Relaxed structures from a DFT study of gaseous InMe2(dmp); name: (3-dimethylaminopropyl)dimethylindium (DADI)

They can include metastable forms and fragments. An ion may have rearranged or come apart. Learned potentials proposed many of the starting structures.

The neutral form of InMe2(dmp) (7 C, 18 H, 1 In and 1 N atoms, singlet), relaxed in ωB97X-D3(BJ):
27
pbc="F F F"
In 0.062 -1.241 0.618
C 1.645 -2.274 -0.439
H 1.848 -3.247 0.038
H 2.588 -1.704 -0.441
H 1.366 -2.479 -1.486
C -1.943 -2.058 0.521
H -2.69 -1.366 0.944
H -2.002 -2.996 1.096
H -2.239 -2.292 -0.515
C 0.53 0.194 2.192
C 0.752 1.547 1.499
C -0.256 1.786 0.373
N -0.181 0.748 -0.678
C -1.397 0.729 -1.496
C 1 0.922 -1.529
H 1.411 -0.084 2.79
H -0.322 0.266 2.89
H 1.775 1.6 1.088
H 0.673 2.399 2.198
H -0.131 2.787 -0.084
H -1.273 1.741 0.795
H -1.328 -0.078 -2.239
H -2.269 0.534 -0.858
H -1.543 1.69 -2.025
H 0.962 1.887 -2.07
H 1.051 0.102 -2.259
H 1.913 0.889 -0.923

The cation of InMe2(dmp) (7 C, 18 H, 1 In and 1 N atoms, charge +1, doublet), relaxed in ωB97X-D3(BJ):
27
pbc="F F F"
In -0.069 -1.434 0.176
C 1.879 -2.099 -0.295
H 2.082 -3.057 0.203
H 2.63 -1.366 0.032
H 1.979 -2.244 -1.381
C -2.074 -1.885 0.662
H -2.577 -1.009 1.096
H -2.113 -2.709 1.388
H -2.622 -2.195 -0.24
C 0.525 0.085 2.191
C 0.787 1.349 1.437
C -0.254 1.65 0.357
N -0.213 0.673 -0.762
C -1.454 0.768 -1.562
C 0.954 0.913 -1.637
H 1.359 -0.469 2.636
H -0.458 -0.058 2.659
H 1.807 1.356 1.024
H 0.76 2.185 2.165
H -0.117 2.669 -0.044
H -1.262 1.603 0.799
H -1.42 0.037 -2.383
H -2.324 0.552 -0.929
H -1.564 1.776 -1.995
H 0.898 1.917 -2.09
H 0.972 0.162 -2.439
H 1.887 0.828 -1.067

The anion of InMe2(dmp) (7 C, 18 H, 1 In and 1 N atoms, charge -1, doublet), relaxed in ωB97X-D3(BJ):
27
pbc="F F F"
In 0.239 -2.57 1.164
C 1.695 -2.679 -0.521
H 1.584 -3.622 -1.084
H 2.738 -2.619 -0.164
H 1.533 -1.842 -1.227
C -1.823 -2.674 0.319
H -2.568 -2.305 1.046
H -2.102 -3.705 0.042
H -1.899 -2.048 -0.592
C 0.543 -0.589 2.165
C 0.925 0.531 1.187
C -0.138 0.731 0.11
N 0.153 1.797 -0.855
C -0.684 1.67 -2.033
C 0.015 3.119 -0.278
H 1.332 -0.698 2.929
H -0.381 -0.315 2.711
H 1.873 0.285 0.677
H 1.099 1.491 1.715
H -1.131 0.902 0.589
H -0.231 -0.208 -0.456
H -0.417 2.444 -2.773
H -0.531 0.683 -2.496
H -1.77 1.774 -1.804
H -1.027 3.329 0.064
H 0.289 3.886 -1.022
H 0.683 3.233 0.588
